Relaxed surfaces of LuNi4As2 (P42/mnm)

Miller indices refer to the conventional cell with roughly a = 7.2 Å, c = 3.7 Å. A slab's termination, or an adsorbate's site, needn't be the most stable one. Unless it was free, the lattice is the bulk crystal's, which may come from another functional.

A (221) slab (20 As, 10 Lu and 40 Ni atoms), relaxed in r2SCAN with the first 28 atoms held:
70
Lattice="10.0914 0 0 5.0457 8.9915 0 0 0 25.4128" pbc="T T F"
Ni 7.231 6.888 10.723
Ni 12.952 6.888 10.723
Ni 2.86 2.352 10.782
Ni 7.231 2.352 10.782
Lu 5.046 4.62 10.752
As 7.892 4.62 10.752
As 12.29 4.62 10.752
Ni 8.794 8.926 11.032
Ni 11.389 8.926 11.032
As 5.046 1.846 11.528
Lu 10.091 6.16 11.796
As 10.091 1.483 12.064
Ni 8.794 3.394 12.561
Ni 11.389 3.394 12.561
Ni 2.185 0.976 12.811
Ni 7.906 0.976 12.811
Lu 5.046 7.7 12.84
As 7.892 7.7 12.84
As 12.29 7.7 12.84
Ni 7.231 5.432 12.87
Ni 12.952 5.432 12.87
Ni 3.749 3.015 13.12
Ni 6.343 3.015 13.12
As 5.046 4.926 13.616
Lu 5.046 0.249 13.885
As 10.091 4.563 14.153
Ni 8.794 6.474 14.649
Ni 11.389 6.474 14.649
As 5.046 4.51 7.743
Lu 5.046 8.897 7.859
As 2.192 1.626 8.468
As 7.899 1.626 8.468
Ni 3.745 6.306 8.527
Ni 6.347 6.306 8.527
Lu 5.046 1.674 8.736
Ni 3.026 3.867 8.719
Ni 7.066 3.867 8.719
Ni 7.824 8.329 8.78
Ni 12.359 8.329 8.78
Ni 8.78 5.922 9.075
Ni 11.402 5.922 9.075
As 10.091 7.818 9.165
Lu 10.091 3.145 9.619
As 5.046 7.408 10.094
Ni 1.301 0.381 10.435
Ni 8.79 0.381 10.435
As 2.842 1.813 14.915
As 7.25 1.813 14.915
Ni 7.906 4.081 14.875
Ni 12.276 4.081 14.875
Ni 7.115 8.475 14.883
Ni 13.068 8.475 14.883
Lu 10.091 1.711 14.961
Ni 3.729 6.031 15.214
Ni 6.362 6.031 15.214
As 5.046 7.777 15.947
Lu 5.046 3.319 16.07
Ni 3.741 0.51 16.537
Ni 6.351 0.51 16.537
As 10.091 7.608 16.501
Ni 7.846 7.12 16.838
Ni 12.337 7.12 16.838
Ni 1.985 2.619 16.925
Ni 8.107 2.619 16.925
Lu 10.091 4.765 16.952
Ni 1.325 0.259 17.068
Ni 8.766 0.259 17.068
As 2.833 4.836 17.095
As 7.258 4.836 17.095
As 10.091 1.967 17.976

A (211) slab (20 As, 10 Lu and 40 Ni atoms), relaxed in r2SCAN:
70
Lattice="8.0477 0 0 -3.4412 9.7193 0 0 0 26.533" pbc="T T F"
As 4.053 1.831 7.656
As -0.037 1.471 7.869
Ni 1.762 9.533 7.866
Ni 3.073 7.177 8.216
Ni 1.921 2.662 8.333
Lu 4.516 4.514 8.473
As 0.875 7.504 8.477
Lu -1.159 9.496 8.492
Ni -0.354 3.666 8.622
Ni 1.505 5.252 8.552
Ni -0.888 6.07 8.775
As 5.199 7.289 8.941
Ni 5.999 1.765 9.096
Ni 3.918 9.343 9.182
Ni 3.667 1.956 10.06
As 2.36 3.935 10.219
Ni 1.48 9.403 10.232
As 6.331 3.643 10.474
Ni 0.232 4.961 10.698
Ni -0.133 7.506 10.732
Lu 0.551 1.86 10.815
Lu 2.842 6.76 10.79
Ni 5.864 5.944 10.855
Ni -2.556 8.432 11.049
As 2.822 0.065 11.239
Ni 4.28 4.017 11.526
As 3.431 9.476 11.517
Ni 5.586 1.736 11.651
Ni 1.888 4.203 12.484
Ni 3.186 1.97 12.598
As 0.647 6.228 12.595
As 4.676 5.901 12.889
Ni -1.43 7.237 12.993
Ni 1.559 0.036 13.218
Lu -1.138 4.101 13.266
Ni 4.213 8.166 13.315
Lu 1.165 8.961 13.266
Ni 7.202 0.965 13.54
As 1.095 2.301 13.644
As 5.124 1.975 13.938
Ni 2.586 6.232 13.935
Ni 3.884 3.999 14.049
Ni 0.186 6.466 14.882
Ni 1.492 4.185 15.007
As -1.1 8.445 15.016
As 2.949 8.137 15.294
Ni -3.161 9.489 15.484
Lu 2.93 1.442 15.743
Ni -0.092 2.258 15.678
Lu 5.221 6.342 15.718
Ni 5.904 0.696 15.801
Ni 5.54 3.241 15.835
As -0.559 4.559 16.059
As 3.411 4.267 16.314
Ni 0.85 8.518 16.301
Ni 2.104 6.246 16.473
Ni -0.227 6.437 17.437
Ni -1.588 8.578 17.351
As 0.573 0.913 17.592
Ni 6.66 2.133 17.758
Ni 6.125 4.536 17.911
Ni 4.266 2.95 17.981
Lu 3.49 8.425 18.041
As 4.896 0.698 18.056
Lu 1.256 3.689 18.06
Ni 3.851 5.54 18.2
Ni 2.699 1.025 18.317
As -2.239 6.732 18.664
Ni 0.569 8.388 18.667
As 1.719 6.371 18.877

A (110) slab (12 As, 6 Lu and 24 Ni atoms), relaxed in r2SCAN with the first 14 atoms held:
42
Lattice="3.7212 0 0 0 10.0914 0 0 0 29.08" pbc="T T F"
Lu 0 0 12.666
As 1.861 2.199 12.666
Lu 1.861 5.046 12.666
As 1.861 7.892 12.666
Ni 0 2.86 13.963
Ni 0 7.231 13.963
Ni 1.861 1.297 14.851
As 0 5.046 14.865
Ni 1.861 8.794 14.851
As 0 0 15.512
Ni 1.861 3.749 15.526
Ni 1.861 6.343 15.526
Ni 0 2.185 16.414
Ni 0 7.906 16.414
As 1.861 2.807 7.453
As 1.861 7.284 7.453
Lu 0 5.046 7.746
Lu 1.861 0 7.852
Ni 0 2.211 8.831
Ni 0 7.881 8.831
Ni 1.861 3.745 9.731
Ni 1.861 6.346 9.731
As 0 0 9.864
Ni 1.861 1.343 10.426
Ni 1.861 8.748 10.426
As 0 5.046 10.505
Ni 0 2.849 11.368
Ni 0 7.242 11.368
As 1.861 2.854 17.709
As 1.861 7.237 17.709
Lu 1.861 0 17.793
Lu 0 5.046 17.76
Ni 0 2.031 18.924
Ni 0 8.06 18.924
Ni 1.861 3.781 19.88
Ni 1.861 6.31 19.88
As 0 0 20.443
Ni 1.861 1.321 20.397
Ni 1.861 8.771 20.397
As 0 5.046 20.755
Ni 0 2.796 21.147
Ni 0 7.296 21.147

A (210) slab (32 As, 16 Lu and 64 Ni atoms), relaxed in r2SCAN:
112
Lattice="7.4423 0 0 0 15.9559 0 0 0 28.0048" pbc="T T F"
Lu 1.861 14.239 7.885
Ni 1.861 7.719 8.099
Ni 5.582 7.711 8.085
As 1.861 1.056 8.328
As 3.727 8.964 8.274
As 7.437 8.964 8.274
Ni 0.07 11.855 8.42
Ni 3.651 11.855 8.42
As 5.582 1.043 8.549
Ni 1.861 10.215 8.682
Ni 5.582 10.23 8.683
Ni 3.724 6.565 9.067
Ni 7.439 6.565 9.067
Lu 0.008 3.102 9.28
Lu 3.713 3.102 9.28
Ni 0.028 0.139 9.554
Ni 3.693 0.139 9.554
As 1.861 5.285 9.555
As 5.582 5.277 9.564
As 3.82 13.74 9.669
As 7.344 13.74 9.669
Ni 1.861 12.29 10.012
Ni 5.582 12.253 9.997
Ni 0.005 10.353 10.316
Ni 3.716 10.353 10.316
Ni 1.861 14.727 10.716
Ni 1.861 1.298 10.832
Lu 1.861 7.98 10.763
Lu 5.582 7.985 10.755
Ni 5.582 14.782 10.759
Ni 5.582 1.309 10.895
Ni 3.724 5.465 11.285
Ni 7.44 5.465 11.285
Ni 1.861 3.776 11.589
Ni 5.582 3.776 11.619
As 5.582 10.681 11.749
As 1.861 10.683 11.752
As 0.011 2.304 11.944
As 3.711 2.304 11.944
Ni 0.005 15.894 12.117
Ni 3.716 15.894 12.117
Lu 0.003 12.781 12.41
Lu 3.718 12.781 12.41
Ni 3.723 9.628 12.747
Ni 7.441 9.628 12.747
As -0.001 7.254 12.872
As 3.722 7.254 12.872
Ni 1.861 5.83 13.05
Ni 5.582 5.828 13.053
As 1.861 14.852 13.119
As 5.582 14.854 13.125
Ni 0.003 4.108 13.431
Ni 3.718 4.108 13.431
Ni 1.861 8.301 13.902
Ni 5.582 8.298 13.903
Lu 1.861 1.588 13.997
Lu 5.582 1.603 14.008
Ni 1.861 10.849 14.102
Ni 5.582 10.846 14.103
Ni 3.724 15.039 14.573
Ni 7.439 15.039 14.573
As 1.861 4.293 14.88
As 5.582 4.295 14.885
Ni 1.861 13.319 14.951
Ni 5.582 13.317 14.955
As 0.001 11.894 15.133
As 3.721 11.894 15.133
Ni 0.001 9.519 15.258
Ni 3.72 9.519 15.258
Lu 3.724 6.366 15.595
Lu 7.439 6.366 15.595
Ni 3.727 3.253 15.888
Ni 7.437 3.253 15.888
As 3.732 0.887 16.061
As 7.432 0.887 16.061
As 1.861 8.467 16.255
As 5.582 8.464 16.252
Ni 1.861 15.371 16.386
Ni 5.582 15.371 16.415
Ni 0.002 13.682 16.72
Ni 3.719 13.682 16.72
Ni 1.861 1.882 17.11
Ni 5.582 1.893 17.173
Ni 1.861 4.365 17.246
Lu 1.861 11.162 17.25
Lu 5.582 11.167 17.241
Ni 5.582 4.42 17.289
Ni 3.727 8.794 17.689
Ni 7.437 8.794 17.689
Ni 1.861 6.894 18.008
Ni 5.582 6.857 17.992
As 0.099 5.407 18.336
As 3.622 5.407 18.336
As 1.861 13.87 18.441
As 5.582 13.863 18.45
Ni 3.749 3.052 18.451
Ni 7.415 3.052 18.451
Lu 3.729 0.089 18.725
Lu 7.434 0.089 18.725
Ni 0.003 12.582 18.938
Ni 3.718 12.582 18.938
Ni 1.861 8.917 19.322
Ni 5.582 8.932 19.322
As 1.861 2.149 19.456
Ni 3.791 7.292 19.585
Ni 7.372 7.292 19.585
As 5.582 2.135 19.677
As 0.005 10.184 19.731
As 3.716 10.184 19.731
Ni 1.861 11.436 19.92
Ni 5.582 11.428 19.906
Lu 5.582 4.908 20.12

A (201) slab (16 As, 8 Lu and 32 Ni atoms), relaxed in r2SCAN:
56
Lattice="7.1357 0 0 0 10.3105 0 0 0 25.2334" pbc="T T F"
As 5.061 4.149 7.857
Ni 4.607 1.884 7.972
As 1.864 9.023 8.114
Ni 4.063 9.572 8.052
Lu 3.7 6.679 8.253
Ni 2.471 1 8.717
Ni 2.966 3.434 8.745
Ni 6.465 5.67 9.044
As 5.792 0.276 9.06
Ni 5.991 8.266 9.066
Lu 0.009 2.762 9.361
As 1.565 5.166 9.355
Ni 1.146 7.449 9.741
Ni 0.678 9.921 9.902
Ni 4.166 1.902 10.324
Ni 4.648 4.448 10.274
As 5.145 6.754 10.597
Lu 3.595 9.247 10.657
As 1.957 1.33 10.909
Ni 2.398 3.656 11.119
Ni 2.923 6.144 11.146
Ni 6.028 0.602 11.437
Ni 6.544 8.411 11.54
As 5.618 2.936 11.814
Lu 0.062 5.358 11.936
As 1.587 7.781 12.103
Ni 1.101 10.074 12.42
Ni 0.615 2.339 12.498
Ni 4.183 4.592 12.736
Ni 4.669 7.168 12.813
As 5.155 9.461 13.13
Lu 3.63 1.573 13.297
As 2.05 3.996 13.419
Ni 2.976 8.831 13.693
Ni 2.46 6.33 13.797
Ni 6.491 0.788 14.087
Ni 5.965 3.276 14.114
As 5.525 5.601 14.324
As 1.577 0.178 14.636
Lu 0.027 7.995 14.576
Ni 0.598 5.029 14.91
Ni 1.08 2.484 14.959
Ni 4.246 7.322 15.331
Ni 4.714 9.793 15.492
As 5.133 1.765 15.878
Lu 3.577 4.169 15.872
Ni 2.897 1.262 16.189
As 2.224 6.656 16.173
Ni 2.423 8.977 16.167
Ni 6.534 3.498 16.489
Ni 6.039 5.932 16.516
Lu 0.132 0.253 16.981
As 5.432 8.219 17.12
Ni 0.495 7.67 17.181
Ni 1.039 5.047 17.261
As 1.494 2.783 17.376

A (301) slab (24 As, 12 Lu and 48 Ni atoms), relaxed in r2SCAN:
84
Lattice="7.1357 0 0 0 13.2492 0 0 0 27.2648" pbc="T T F"
As 5.62 10.898 7.818
Lu 6.971 0.05 7.851
As 5.09 4.208 7.947
Ni 6.07 8.711 8.325
Ni 4.787 1.989 8.364
Ni 4.27 12.695 8.716
Ni 2.994 3.719 8.833
Ni 6.524 5.929 8.777
Ni 0.623 10.349 8.851
As 1.662 5.601 9.06
As 2.041 12.204 9.08
Ni 2.515 1.291 9.178
Ni 0.983 7.854 9.248
Lu 0.072 3.21 9.626
Lu 3.559 9.826 9.556
As 4.998 7.356 9.787
As 5.605 0.756 10.094
Ni 6.074 11.671 10.131
Ni 4.641 5.038 10.168
Ni 0.684 0.236 10.674
Ni 4.169 2.581 10.697
Ni 2.898 6.837 10.659
Ni 6.523 9.162 10.653
Ni 2.366 4.421 11.106
Ni 1.163 11.041 11.121
As 1.996 2.065 11.347
As 1.601 8.706 11.298
Lu 7.125 6.297 11.553
Lu 3.514 12.882 11.609
As 5.097 10.481 11.927
As 5.605 3.888 11.98
Ni 4.66 8.119 12.022
Ni 6.035 1.577 12.173
Ni 6.5 12.304 12.547
Ni 4.165 5.662 12.58
Ni 0.632 3.392 12.737
Ni 2.945 10.014 12.671
Ni 2.448 7.495 13.127
Ni 1.109 0.882 13.179
As 1.989 5.192 13.332
As 1.53 11.821 13.312
Lu 7.128 9.392 13.6
Lu 3.56 2.795 13.665
As 5.557 6.996 13.933
As 5.098 0.367 13.953
Ni 6.016 4.692 14.138
Ni 4.677 11.306 14.086
Ni 4.2 8.795 14.528
Ni 6.513 2.174 14.594
Ni 0.597 6.525 14.684
Ni 2.932 13.133 14.718
Ni 2.467 10.611 15.091
Ni 1.092 4.068 15.243
As 1.529 1.707 15.338
As 2.037 8.3 15.285
Lu 3.557 5.89 15.712
Lu 7.082 12.555 15.656
As 5.564 10.123 15.918
As 5.168 3.482 15.967
Ni 4.73 1.147 16.144
Ni 5.934 7.766 16.159
Ni 2.955 3.025 16.612
Ni 6.466 5.35 16.606
Ni 0.601 9.607 16.568
Ni 4.252 11.952 16.591
Ni 2.506 0.517 17.134
Ni 1.073 7.15 17.097
As 2.038 11.431 17.171
As 1.43 4.832 17.478
Lu 3.64 8.977 17.639
Lu 7.127 2.361 17.709
Ni 4.551 4.333 18.017
Ni 6.083 10.896 18.086
As 5.229 6.586 18.205
As 5.609 13.233 18.184
Ni 4.191 1.838 18.414
Ni 6.562 8.469 18.432
Ni 2.956 6.258 18.488
Ni 0.702 12.742 18.549
Ni 2.502 3.477 18.94
Ni 1.219 10.199 18.901
As 1.523 7.98 19.317
As 2.052 1.29 19.446
Lu 3.403 12.137 19.414
